Relaxed structures from a DFT study of these cases:
- a 2-atom W cluster on α-cristobalite SiO2(101) with 4.9 Cl per nm²
- a single W adatom on α-cristobalite SiO2(101) with 4.9 Cl per nm²
- a 3-atom W cluster on α-cristobalite SiO2(101) with 4.9 Cl per nm²
- a 4-atom W cluster on α-cristobalite SiO2(101) with 4.9 Cl per nm²
- a 5-atom W cluster on α-cristobalite SiO2(101) with 4.9 Cl per nm²
- a 6-atom W cluster on α-cristobalite SiO2(101) with 4.9 Cl per nm²

They can include metastable forms and reference structures, such as a clean host or a free molecule. Learned potentials proposed many of the starting structures, and made any amorphous part.

A slab (Cl8H8O56Si32W5), relaxed in r2SCAN+rVV10 with the first 40 atoms held:
109
Lattice="12.8567 0 0 -2.0524 12.6918 0 0 0 27.2" pbc="T T F"
H 7.08 2.814 2
H 3.353 5.987 2
H -0.375 9.16 2
H 8.755 12.333 2
H 1.73 0.184 2.474
H 10.859 3.357 2.474
H 7.132 6.53 2.474
H 3.405 9.703 2.474
O 5.86 1.102 3.332
O 2.133 4.275 3.332
O 11.262 7.448 3.332
O 7.535 10.621 3.332
Si 6.589 2.542 3.355
Si 2.862 5.715 3.355
Si -0.866 8.888 3.355
Si 8.264 12.061 3.355
Si 2.254 0.294 3.843
O 9.267 0.518 3.774
Si 11.383 3.467 3.843
O 5.539 3.691 3.774
Si 7.656 6.64 3.843
O 1.812 6.864 3.774
Si 3.929 9.813 3.843
O 10.941 10.037 3.774
O 0 2.816 3.898
O 9.129 5.989 3.898
O 5.402 9.162 3.898
O 1.675 12.335 3.898
Si 5.232 0.017 4.345
O 2.383 1.84 4.29
Si 1.505 3.19 4.345
O 11.512 5.013 4.29
Si 10.634 6.363 4.345
O 7.785 8.186 4.29
Si 6.907 9.536 4.345
O 4.058 11.359 4.29
O 7.806 2.578 4.414
O 4.078 5.75 4.414
O 0.351 8.923 4.414
O 9.48 12.096 4.414
Si 9.102 1.719 4.843
Si 5.375 4.89 4.845
Si 1.648 8.063 4.841
Si 10.784 11.241 4.846
O 10.408 2.673 4.868
O 6.68 5.846 4.867
O 2.952 9.02 4.868
O -0.774 12.201 4.865
O 5.275 0.637 5.839
O 1.521 3.83 5.833
O 10.653 6.994 5.835
O 6.928 10.157 5.841
O 8.892 1.104 6.317
O 5.17 4.279 6.323
O 1.437 7.437 6.311
O 10.632 10.647 6.333
Si 1.032 3.562 7.348
O 9.445 5.239 7.349
Si 10.143 6.693 7.336
O 5.645 8.446 7.34
Si 6.39 9.878 7.339
Si 4.775 0.388 7.353
O 0.31 2.111 7.363
O 1.98 11.643 7.394
O 11.029 0.603 7.784
Si 9.546 1.251 7.786
O 3.733 1.546 7.766
O 7.302 3.767 7.797
Si 5.83 4.435 7.791
O -0.017 4.697 7.816
O 3.561 6.902 7.8
Si 2.1 7.59 7.775
O 9.041 7.793 7.778
Si -1.611 10.786 7.828
O 5.364 11.037 7.787
O -0.126 10.152 7.909
O 2.284 9.152 8.145
O 9.703 2.801 8.202
O 5.986 5.994 8.185
O -1.489 12.351 8.231
Si 12.507 0.973 8.288
Si 8.791 4.122 8.309
Si 5.046 7.297 8.3
Si 1.392 10.475 8.326
O 6.009 0.435 8.393
O 2.283 3.618 8.362
O 11.381 6.781 8.365
O 7.623 9.895 8.386
O 8.609 0.481 8.832
Si 3.562 2.751 8.837
O 4.878 3.684 8.85
O 1.129 6.87 8.833
Si 8.93 9.054 8.78
O 10.264 9.918 8.751
Si -0.185 5.937 8.85
Si 5.237 12.252 8.855
Cl 12.377 1.896 10.154
Cl 8.74 4.753 10.227
Cl 4.997 7.938 10.216
Cl 1.552 11.054 10.287
Cl 3.251 2.031 10.688
Cl -0.454 5.317 10.744
Cl 8.664 8.264 10.682
Cl 5.015 11.576 10.732
W -0.767 10.953 11.873
W 10.507 12.687 11.882
W 9.9 10.064 12.1
W 9.156 11.746 13.583
W -1.483 11.258 14.086

A slab (Cl8H8O56Si32W5), relaxed in r2SCAN+rVV10 with the first 40 atoms held:
109
Lattice="12.8567 0 0 -2.0524 12.6918 0 0 0 27.2" pbc="T T F"
H 7.08 2.814 2
H 3.353 5.987 2
H -0.375 9.16 2
H 8.755 12.333 2
H 1.73 0.184 2.474
H 10.859 3.357 2.474
H 7.132 6.53 2.474
H 3.405 9.703 2.474
O 5.86 1.102 3.332
O 2.133 4.275 3.332
O 11.262 7.448 3.332
O 7.535 10.621 3.332
Si 6.589 2.542 3.355
Si 2.862 5.715 3.355
Si -0.866 8.888 3.355
Si 8.264 12.061 3.355
Si 2.254 0.294 3.843
O 9.267 0.518 3.774
Si 11.383 3.467 3.843
O 5.539 3.691 3.774
Si 7.656 6.64 3.843
O 1.812 6.864 3.774
Si 3.929 9.813 3.843
O 10.941 10.037 3.774
O 0 2.816 3.898
O 9.129 5.989 3.898
O 5.402 9.162 3.898
O 1.675 12.335 3.898
Si 5.232 0.017 4.345
O 2.383 1.84 4.29
Si 1.505 3.19 4.345
O 11.512 5.013 4.29
Si 10.634 6.363 4.345
O 7.785 8.186 4.29
Si 6.907 9.536 4.345
O 4.058 11.359 4.29
O 7.806 2.578 4.414
O 4.078 5.75 4.414
O 0.351 8.923 4.414
O 9.48 12.096 4.414
Si 9.104 1.718 4.845
Si 5.376 4.893 4.841
Si 1.65 8.065 4.843
Si 10.778 11.238 4.844
O 10.406 2.676 4.865
O 6.68 5.848 4.867
O 2.953 9.021 4.865
O -0.775 12.193 4.865
O 5.271 0.637 5.836
O 1.524 3.818 5.844
O 10.653 7.004 5.827
O 6.94 10.168 5.834
O 8.919 1.107 6.325
O 5.169 4.296 6.323
O 1.467 7.448 6.323
O 10.578 10.631 6.322
Si 4.769 0.36 7.342
Si 10.151 6.729 7.333
Si 6.446 9.895 7.346
O 0.297 2.091 7.354
Si 1.04 3.521 7.357
O 9.459 5.275 7.374
O 5.731 8.442 7.356
O 1.985 11.617 7.384
O 7.335 3.779 7.748
O 11.042 0.593 7.834
Si 9.571 1.258 7.798
O 3.711 1.504 7.759
Si 5.858 4.423 7.779
O 3.598 6.955 7.818
Si 2.124 7.615 7.792
O 9.105 7.865 7.785
O -0.138 10.113 7.786
Si -1.612 10.776 7.788
O 5.393 11.03 7.796
O 0.002 4.663 7.852
O 9.724 2.815 8.202
O 5.991 5.975 8.217
O 2.275 9.167 8.188
O -1.463 12.329 8.207
Si 12.536 0.961 8.328
Si 8.807 4.134 8.309
O 11.419 6.801 8.33
Si 5.094 7.303 8.298
Si 1.343 10.474 8.322
O 6.012 0.431 8.367
O 2.289 3.554 8.38
O 7.69 9.955 8.372
O 8.608 0.496 8.837
Si 3.598 2.732 8.805
O 4.939 3.603 8.81
Si -0.162 5.95 8.804
O 1.147 6.862 8.828
Si 8.97 9.089 8.84
O 10.295 10.003 8.831
Si 5.24 12.26 8.843
Cl 12.545 1.633 10.232
Cl 8.696 4.751 10.225
Cl 5.112 8.043 10.211
Cl 1.266 11.048 10.253
Cl 3.447 1.82 10.662
Cl -0.62 5.375 10.74
Cl 8.711 8.406 10.714
Cl 4.958 11.598 10.72
W 3.78 6.188 11.748
W 3.422 3.859 12.213
W 1.508 5.548 12.179
W 3.593 6.019 14.036
W 2.071 4.299 14.132

A slab (Cl8H8O56Si32W5), relaxed in r2SCAN+rVV10 with the first 40 atoms held:
109
Lattice="12.8567 0 0 -2.0524 12.6918 0 0 0 27.2" pbc="T T F"
H 7.08 2.814 2
H 3.353 5.987 2
H -0.375 9.16 2
H 8.755 12.333 2
H 1.73 0.184 2.474
H 10.859 3.357 2.474
H 7.132 6.53 2.474
H 3.405 9.703 2.474
O 5.86 1.102 3.332
O 2.133 4.275 3.332
O 11.262 7.448 3.332
O 7.535 10.621 3.332
Si 6.589 2.542 3.355
Si 2.862 5.715 3.355
Si -0.866 8.888 3.355
Si 8.264 12.061 3.355
Si 2.254 0.294 3.843
O 9.267 0.518 3.774
Si 11.383 3.467 3.843
O 5.539 3.691 3.774
Si 7.656 6.64 3.843
O 1.812 6.864 3.774
Si 3.929 9.813 3.843
O 10.941 10.037 3.774
O 0 2.816 3.898
O 9.129 5.989 3.898
O 5.402 9.162 3.898
O 1.675 12.335 3.898
Si 5.232 0.017 4.345
O 2.383 1.84 4.29
Si 1.505 3.19 4.345
O 11.512 5.013 4.29
Si 10.634 6.363 4.345
O 7.785 8.186 4.29
Si 6.907 9.536 4.345
O 4.058 11.359 4.29
O 7.806 2.578 4.414
O 4.078 5.75 4.414
O 0.351 8.923 4.414
O 9.48 12.096 4.414
Si 9.103 1.718 4.843
Si 5.375 4.891 4.844
Si 1.649 8.064 4.84
Si 10.784 11.241 4.844
O 10.407 2.673 4.866
O 6.679 5.846 4.865
O 2.951 9.02 4.866
O -0.774 12.2 4.862
O 5.271 0.631 5.841
O 1.519 3.831 5.833
O 10.652 6.991 5.835
O 6.928 10.155 5.842
O 8.898 1.101 6.316
O 5.171 4.281 6.321
O 1.441 7.444 6.312
O 10.63 10.645 6.329
O 0.307 2.095 7.339
Si 1.025 3.547 7.344
O 9.438 5.234 7.345
Si 10.138 6.686 7.334
O 5.646 8.441 7.338
Si 6.392 9.872 7.339
Si 4.775 0.38 7.356
O 1.986 11.632 7.404
O 11.028 0.599 7.797
Si 9.547 1.248 7.788
O 3.73 1.533 7.769
O 7.297 3.762 7.8
Si 5.827 4.432 7.791
O -0.025 4.677 7.824
O 3.562 6.901 7.803
Si 2.1 7.586 7.778
O 9.038 7.786 7.777
Si -1.609 10.78 7.821
O 5.367 11.03 7.791
O -0.125 10.145 7.898
O 9.7 2.798 8.201
O 5.984 5.99 8.189
O 2.28 9.145 8.164
O -1.483 12.346 8.219
Si 12.511 0.966 8.287
Si 8.787 4.117 8.308
Si 5.047 7.295 8.302
Si 1.387 10.468 8.333
O 6.011 0.43 8.39
O 2.274 3.598 8.362
O 11.378 6.768 8.36
O 7.626 9.887 8.387
O 10.274 9.9 8.74
O 8.605 0.478 8.83
Si 3.559 2.741 8.835
O 4.87 3.68 8.842
Si -0.189 5.925 8.849
O 1.127 6.854 8.824
Si 8.932 9.048 8.779
Si 5.237 12.247 8.855
Cl 12.413 1.955 10.129
Cl 8.742 4.747 10.226
Cl 5.004 7.941 10.216
Cl 1.518 11.047 10.298
Cl 3.264 2.03 10.691
Cl 8.676 8.235 10.678
Cl 5.003 11.573 10.731
Cl -0.458 5.331 10.751
W 12.507 0.05 11.818
W -0.833 11.006 11.861
W 9.84 10.088 12.052
W 9.015 11.807 13.439
W -1.642 11.322 14.05

A slab (Cl8H8O56Si32W5), relaxed in r2SCAN+rVV10 with the first 40 atoms held:
109
Lattice="12.8567 0 0 -2.0524 12.6918 0 0 0 27.2" pbc="T T F"
H 7.08 2.814 2
H 3.353 5.987 2
H -0.375 9.16 2
H 8.755 12.333 2
H 1.73 0.184 2.474
H 10.859 3.357 2.474
H 7.132 6.53 2.474
H 3.405 9.703 2.474
O 5.86 1.102 3.332
O 2.133 4.275 3.332
O 11.262 7.448 3.332
O 7.535 10.621 3.332
Si 6.589 2.542 3.355
Si 2.862 5.715 3.355
Si -0.866 8.888 3.355
Si 8.264 12.061 3.355
Si 2.254 0.294 3.843
O 9.267 0.518 3.774
Si 11.383 3.467 3.843
O 5.539 3.691 3.774
Si 7.656 6.64 3.843
O 1.812 6.864 3.774
Si 3.929 9.813 3.843
O 10.941 10.037 3.774
O 0 2.816 3.898
O 9.129 5.989 3.898
O 5.402 9.162 3.898
O 1.675 12.335 3.898
Si 5.232 0.017 4.345
O 2.383 1.84 4.29
Si 1.505 3.19 4.345
O 11.512 5.013 4.29
Si 10.634 6.363 4.345
O 7.785 8.186 4.29
Si 6.907 9.536 4.345
O 4.058 11.359 4.29
O 7.806 2.578 4.414
O 4.078 5.75 4.414
O 0.351 8.923 4.414
O 9.48 12.096 4.414
Si 9.103 1.719 4.841
Si 5.37 4.893 4.828
Si 1.649 8.063 4.844
Si 10.78 11.238 4.847
O 10.403 2.68 4.869
O 6.679 5.844 4.867
O 2.953 9.019 4.865
O -0.774 12.192 4.865
O 5.251 0.669 5.819
O 1.59 3.825 5.831
O 6.941 10.172 5.837
O 10.663 6.949 5.851
O 8.917 1.113 6.328
O 5.125 4.274 6.29
O 1.463 7.455 6.327
O 10.599 10.641 6.336
Si 4.807 0.423 7.355
O 0.474 2.105 7.396
Si 1.222 3.543 7.384
Si 10.272 6.717 7.396
O 5.858 8.403 7.402
Si 6.529 9.865 7.366
O 2.095 11.638 7.42
O 7.375 3.789 7.567
O 9.56 5.279 7.574
O 11.144 0.655 7.685
Si 5.873 4.398 7.698
O 3.67 6.968 7.713
O -0.064 10.15 7.735
Si 9.648 1.236 7.764
O 0.133 4.669 7.83
Si 2.187 7.609 7.765
O 9.223 7.856 7.837
Si -1.546 10.792 7.784
O 3.801 1.539 7.869
O 5.446 10.942 7.895
O 6.168 0.464 8.247
O 9.711 2.778 8.248
O 6.043 5.939 8.164
O 2.329 9.163 8.17
O -1.415 12.337 8.222
Si 12.611 0.989 8.293
Si 8.782 4.081 8.284
O 11.576 6.807 8.336
Si 5.145 7.267 8.288
O 7.811 9.973 8.34
Si 1.414 10.484 8.302
O 2.47 3.623 8.383
O 8.769 0.387 8.824
O 5.065 3.598 8.826
Si -0.027 5.914 8.835
Si 5.328 12.278 8.781
O 1.301 6.829 8.862
Si 9.071 9.102 8.852
O 10.404 10 8.857
Si 3.642 2.663 9.114
Cl 12.407 1.626 10.195
Cl 5.032 7.853 10.227
Cl 1.293 11.027 10.246
Cl 8.34 4.525 10.274
Cl -0.368 5.288 10.73
Cl 8.741 8.438 10.728
Cl 4.946 11.707 10.749
W 5.964 3.49 10.974
W 3.522 1.976 11.495
W 5.814 1.247 11.684
W 3.659 4.314 11.893
Cl 1.93 0.639 12.504
W 5.333 3.309 13.17

A slab (Cl8H8O56Si32W5), relaxed in PBEsol with the first 40 atoms held:
109
Lattice="12.8567 0 0 -2.0524 12.6918 0 0 0 27.2" pbc="T T F"
H 7.08 2.814 2
H 3.353 5.987 2
H -0.375 9.16 2
H 8.755 12.333 2
H 1.73 0.184 2.474
H 10.859 3.357 2.474
H 7.132 6.53 2.474
H 3.405 9.703 2.474
O 5.86 1.102 3.332
O 2.133 4.275 3.332
O 11.262 7.448 3.332
O 7.535 10.621 3.332
Si 6.589 2.542 3.355
Si 2.862 5.715 3.355
Si -0.866 8.888 3.355
Si 8.264 12.061 3.355
Si 2.254 0.294 3.843
O 9.267 0.518 3.774
Si 11.383 3.467 3.843
O 5.539 3.691 3.774
Si 7.656 6.64 3.843
O 1.812 6.864 3.774
Si 3.929 9.813 3.843
O 10.941 10.037 3.774
O 0 2.816 3.898
O 9.129 5.989 3.898
O 5.402 9.162 3.898
O 1.675 12.335 3.898
Si 5.232 0.017 4.345
O 2.383 1.84 4.29
Si 1.505 3.19 4.345
O 11.512 5.013 4.29
Si 10.634 6.363 4.345
O 7.785 8.186 4.29
Si 6.907 9.536 4.345
O 4.058 11.359 4.29
O 7.806 2.578 4.414
O 4.078 5.75 4.414
O 0.351 8.923 4.414
O 9.48 12.096 4.414
Si 1.653 8.069 4.843
Si 9.105 1.719 4.859
O 10.412 2.678 4.881
Si 5.378 4.886 4.852
O 6.682 5.85 4.879
O 2.964 9.019 4.884
Si 10.78 11.238 4.855
O -0.768 12.192 4.882
O 1.554 3.822 5.843
O 10.653 6.986 5.85
O 5.243 0.636 5.861
O 6.986 10.098 5.854
O 5.185 4.253 6.327
O 1.443 7.489 6.34
O 10.572 10.641 6.348
O 8.906 1.144 6.362
Si 4.778 0.545 7.43
O 0.248 2.18 7.39
Si 1.086 3.57 7.377
O 9.336 5.368 7.447
Si 10.124 6.775 7.364
Si 6.497 10.03 7.386
O 5.519 11.288 7.601
O 1.906 11.832 7.551
O 5.663 8.679 7.689
Si 9.567 1.338 7.835
Si 5.813 4.529 7.794
O 0.039 4.781 7.764
O 3.599 7.039 7.798
Si 2.134 7.735 7.785
O 9.128 7.978 7.789
O -0.116 10.168 7.796
Si -1.591 10.836 7.805
O 11.031 0.644 7.857
O 3.904 1.809 7.891
O 7.255 3.789 7.925
O 6.093 6.131 7.973
O 9.727 2.91 8.207
O 2.315 9.296 8.16
O -1.446 12.399 8.199
Si 12.529 1.019 8.35
Si 5.093 7.337 8.335
O 6.051 0.504 8.444
Si 8.756 4.189 8.393
O 11.387 6.826 8.396
O 7.766 10.128 8.387
Si 1.341 10.583 8.386
O 2.252 3.615 8.461
Si -0.117 6.029 8.756
Si 5.299 12.334 8.823
O 8.629 0.631 8.946
O 4.769 4.094 8.95
O 1.158 7.005 8.863
Si 9.001 9.194 8.86
O 10.355 10.072 8.907
Si 3.563 2.854 9.199
Cl 12.519 1.608 10.291
Cl 8.758 4.776 10.335
Cl 4.979 7.407 10.405
Cl 1.213 10.982 10.363
Cl 5.148 11.269 10.535
Cl -0.395 5.38 10.736
Cl 8.653 8.489 10.723
W 4.109 4.953 11.109
W 1.843 4.604 11.576
W 3.841 2.429 11.717
Cl 5.228 0.655 12.063
W 1.957 2.981 13.208
W 4.02 4.236 13.334

A slab (Cl8H8O56Si32W5), relaxed in rev-vdW-DF2 with the first 40 atoms held:
109
Lattice="12.8567 0 0 -2.0524 12.6918 0 0 0 27.2" pbc="T T F"
H 7.08 2.814 2
H 3.353 5.987 2
H -0.375 9.16 2
H 8.755 12.333 2
H 1.73 0.184 2.474
H 10.859 3.357 2.474
H 7.132 6.53 2.474
H 3.405 9.703 2.474
O 5.86 1.102 3.332
O 2.133 4.275 3.332
O 11.262 7.448 3.332
O 7.535 10.621 3.332
Si 6.589 2.542 3.355
Si 2.862 5.715 3.355
Si -0.866 8.888 3.355
Si 8.264 12.061 3.355
Si 2.254 0.294 3.843
O 9.267 0.518 3.774
Si 11.383 3.467 3.843
O 5.539 3.691 3.774
Si 7.656 6.64 3.843
O 1.812 6.864 3.774
Si 3.929 9.813 3.843
O 10.941 10.037 3.774
O 0 2.816 3.898
O 9.129 5.989 3.898
O 5.402 9.162 3.898
O 1.675 12.335 3.898
Si 5.232 0.017 4.345
O 2.383 1.84 4.29
Si 1.505 3.19 4.345
O 11.512 5.013 4.29
Si 10.634 6.363 4.345
O 7.785 8.186 4.29
Si 6.907 9.536 4.345
O 4.058 11.359 4.29
O 7.806 2.578 4.414
O 4.078 5.75 4.414
O 0.351 8.923 4.414
O 9.48 12.096 4.414
Si 9.103 1.716 4.866
O 10.414 2.676 4.89
Si 5.376 4.883 4.857
O 6.684 5.849 4.888
Si 1.651 8.066 4.851
O 2.966 9.018 4.893
Si 10.779 11.234 4.861
O -0.767 12.191 4.891
O 1.554 3.829 5.845
O 7.004 10.128 5.845
O 5.248 0.65 5.861
O 10.645 6.996 5.85
O 5.168 4.238 6.328
O 1.429 7.472 6.345
O 10.565 10.618 6.348
O 8.893 1.125 6.363
Si 4.752 0.523 7.42
O 0.237 2.162 7.371
Si 1.064 3.565 7.375
O 9.334 5.346 7.434
Si 10.102 6.771 7.36
Si 6.47 10.022 7.362
O 1.895 11.791 7.494
O 5.642 8.645 7.582
O 5.473 11.268 7.587
O 11.024 0.602 7.85
Si 9.559 1.305 7.839
Si 5.807 4.499 7.796
O -0.002 4.766 7.761
O 3.591 6.989 7.796
Si 2.126 7.698 7.794
O 9.085 7.962 7.787
O -0.127 10.122 7.815
Si -1.599 10.806 7.81
O 3.847 1.769 7.887
O 7.252 3.751 7.906
O 6.097 6.103 7.986
O 9.732 2.881 8.212
O 2.318 9.263 8.174
O -1.437 12.377 8.187
Si 12.526 0.994 8.334
Si 5.093 7.325 8.301
Si 8.753 4.162 8.38
O 11.362 6.835 8.401
O 7.712 10.105 8.405
Si 1.343 10.558 8.371
O 6.01 0.481 8.464
O 2.219 3.613 8.479
Si -0.152 6.014 8.761
Si 5.265 12.307 8.825
O 8.606 0.599 8.944
O 4.759 4.059 8.948
O 1.144 6.969 8.873
Si 8.963 9.179 8.868
O 10.319 10.062 8.908
Si 3.539 2.833 9.193
Cl 12.508 1.589 10.284
Cl 8.728 4.76 10.329
Cl 1.236 11.026 10.345
Cl 4.998 7.502 10.37
Cl 5.134 11.196 10.52
Cl -0.459 5.348 10.738
Cl 8.635 8.462 10.738
W 4.082 4.979 11.172
W 1.815 4.627 11.669
W 3.857 2.476 11.76
Cl 5.352 0.749 12.004
W 1.968 2.968 13.289
W 4.017 4.261 13.422

A slab (Cl8H8O56Si32W6), relaxed in r2SCAN+rVV10 with the first 40 atoms held:
110
Lattice="12.8567 0 0 -2.0524 12.6918 0 0 0 27.2" pbc="T T F"
H 7.08 2.814 2
H 3.353 5.987 2
H -0.375 9.16 2
H 8.755 12.333 2
H 1.73 0.184 2.474
H 10.859 3.357 2.474
H 7.132 6.53 2.474
H 3.405 9.703 2.474
O 5.86 1.102 3.332
O 2.133 4.275 3.332
O 11.262 7.448 3.332
O 7.535 10.621 3.332
Si 6.589 2.542 3.355
Si 2.862 5.715 3.355
Si -0.866 8.888 3.355
Si 8.264 12.061 3.355
Si 2.254 0.294 3.843
O 9.267 0.518 3.774
Si 11.383 3.467 3.843
O 5.539 3.691 3.774
Si 7.656 6.64 3.843
O 1.812 6.864 3.774
Si 3.929 9.813 3.843
O 10.941 10.037 3.774
O 0 2.816 3.898
O 9.129 5.989 3.898
O 5.402 9.162 3.898
O 1.675 12.335 3.898
Si 5.232 0.017 4.345
O 2.383 1.84 4.29
Si 1.505 3.19 4.345
O 11.512 5.013 4.29
Si 10.634 6.363 4.345
O 7.785 8.186 4.29
Si 6.907 9.536 4.345
O 4.058 11.359 4.29
O 7.806 2.578 4.414
O 4.078 5.75 4.414
O 0.351 8.923 4.414
O 9.48 12.096 4.414
Si 9.105 1.719 4.844
Si 5.375 4.892 4.843
Si 1.65 8.064 4.844
Si 10.778 11.239 4.84
O 10.408 2.675 4.864
O 6.679 5.847 4.863
O 2.951 9.021 4.863
O -0.775 12.194 4.865
O 5.252 0.649 5.832
O 1.538 3.823 5.834
O 10.664 6.983 5.837
O 6.932 10.161 5.842
O 8.925 1.108 6.324
O 5.176 4.286 6.321
O 1.459 7.456 6.324
O 10.571 10.638 6.32
Si 4.732 0.378 7.333
O 0.302 2.109 7.348
Si 1.033 3.554 7.341
Si 10.161 6.711 7.344
Si 6.427 9.874 7.348
O 9.425 5.279 7.388
O 5.691 8.441 7.355
O 1.967 11.625 7.361
O 11.036 0.61 7.841
Si 9.564 1.276 7.801
O 3.691 1.524 7.774
O 7.307 3.77 7.798
Si 5.834 4.432 7.789
O -0.015 4.697 7.784
O 3.578 6.944 7.832
Si 2.107 7.611 7.797
O 9.108 7.862 7.767
O -0.141 10.116 7.777
Si -1.611 10.775 7.781
O 5.385 11.022 7.809
O 9.717 2.828 8.197
O 5.981 5.986 8.205
O 2.26 9.168 8.198
O -1.471 12.331 8.2
Si 12.538 0.965 8.291
Si 8.788 4.137 8.33
Si 5.071 7.309 8.325
Si 1.338 10.483 8.311
O 5.979 0.433 8.356
O 2.269 3.604 8.377
O 11.403 6.782 8.369
O 7.667 9.917 8.384
O 8.571 0.521 8.817
Si 3.556 2.743 8.837
O 4.876 3.663 8.827
Si -0.171 5.92 8.837
O 1.143 6.85 8.836
Si 8.976 9.091 8.805
O 10.302 9.984 8.815
Si 5.221 12.284 8.799
Cl -0.257 1.699 10.212
Cl 5.072 7.972 10.232
Cl 1.26 11.112 10.225
Cl 8.715 4.73 10.254
Cl 3.305 2.057 10.709
Cl -0.446 5.241 10.709
Cl 8.796 8.245 10.678
Cl 4.885 11.632 10.723
W 11.449 0.021 11.835
W 8.611 10.338 12.246
W 7.014 12.108 12.154
W 10.695 0.828 13.906
W 9.823 11.301 14.067
W 7.448 11.502 14.448

A slab (Cl8H8O56Si32W6, net moment 2 μB), relaxed in r2SCAN+rVV10 with the first 40 atoms held:
110
Lattice="12.8567 0 0 -2.0524 12.6918 0 0 0 27.2" pbc="T T F"
H 7.08 2.814 2
H 3.353 5.987 2
H -0.375 9.16 2
H 8.755 12.333 2
H 1.73 0.184 2.474
H 10.859 3.357 2.474
H 7.132 6.53 2.474
H 3.405 9.703 2.474
O 5.86 1.102 3.332
O 2.133 4.275 3.332
O 11.262 7.448 3.332
O 7.535 10.621 3.332
Si 6.589 2.542 3.355
Si 2.862 5.715 3.355
Si -0.866 8.888 3.355
Si 8.264 12.061 3.355
Si 2.254 0.294 3.843
O 9.267 0.518 3.774
Si 11.383 3.467 3.843
O 5.539 3.691 3.774
Si 7.656 6.64 3.843
O 1.812 6.864 3.774
Si 3.929 9.813 3.843
O 10.941 10.037 3.774
O 0 2.816 3.898
O 9.129 5.989 3.898
O 5.402 9.162 3.898
O 1.675 12.335 3.898
Si 5.232 0.017 4.345
O 2.383 1.84 4.29
Si 1.505 3.19 4.345
O 11.512 5.013 4.29
Si 10.634 6.363 4.345
O 7.785 8.186 4.29
Si 6.907 9.536 4.345
O 4.058 11.359 4.29
O 7.806 2.578 4.414
O 4.078 5.75 4.414
O 0.351 8.923 4.414
O 9.48 12.096 4.414
Si 9.109 1.721 4.845
Si 5.376 4.893 4.841
Si 1.648 8.064 4.843
Si 10.777 11.236 4.841
O 10.407 2.68 4.864
O 6.68 5.846 4.865
O 2.952 9.019 4.865
O -0.776 12.192 4.865
O 5.247 0.643 5.837
O 1.547 3.816 5.836
O 10.646 6.989 5.837
O 6.931 10.165 5.835
O 8.957 1.128 6.335
O 5.173 4.286 6.319
O 1.444 7.454 6.32
O 10.569 10.621 6.315
Si 4.7 0.368 7.33
Si 1.027 3.566 7.343
Si 6.419 9.875 7.337
O 1.907 11.627 7.336
O 0.273 2.131 7.352
O 9.411 5.311 7.406
Si 10.155 6.75 7.354
O 5.709 8.428 7.351
Si 9.558 1.28 7.832
O 3.676 1.529 7.771
O 7.289 3.781 7.813
Si 5.811 4.438 7.794
O -0.009 4.727 7.756
O 3.573 6.952 7.799
Si 2.099 7.613 7.79
O 9.117 7.904 7.791
O -0.173 10.091 7.813
Si -1.635 10.774 7.785
O 5.328 10.995 7.76
O 11.036 0.634 7.926
O 9.686 2.841 8.233
O 5.969 5.988 8.21
O 2.25 9.175 8.177
O -1.455 12.341 8.15
Si 12.56 0.971 8.306
Si 8.77 4.153 8.315
Si 5.059 7.312 8.315
Si 1.315 10.479 8.305
O 5.937 0.394 8.37
O 2.251 3.594 8.394
O 11.411 6.803 8.361
O 7.649 9.963 8.373
O 8.548 0.465 8.774
Si 3.544 2.736 8.848
O 4.854 3.67 8.823
Si -0.172 5.929 8.836
O 1.147 6.857 8.842
O 10.248 10.06 8.841
Si 5.187 12.242 8.771
Si 8.94 9.118 8.855
Cl -0.091 1.653 10.243
Cl 8.669 4.89 10.243
Cl 5.004 7.963 10.225
Cl 1.287 11.119 10.219
Cl 3.346 2.049 10.722
Cl -0.484 5.204 10.681
Cl 8.68 8.437 10.724
Cl 4.965 11.547 10.692
W 8.499 0.614 12.004
W 10.896 1.209 11.983
W 9.212 2.969 11.988
W 9.453 0.175 14.136
W 10.749 2.227 14.133
W 8.304 2.328 14.108
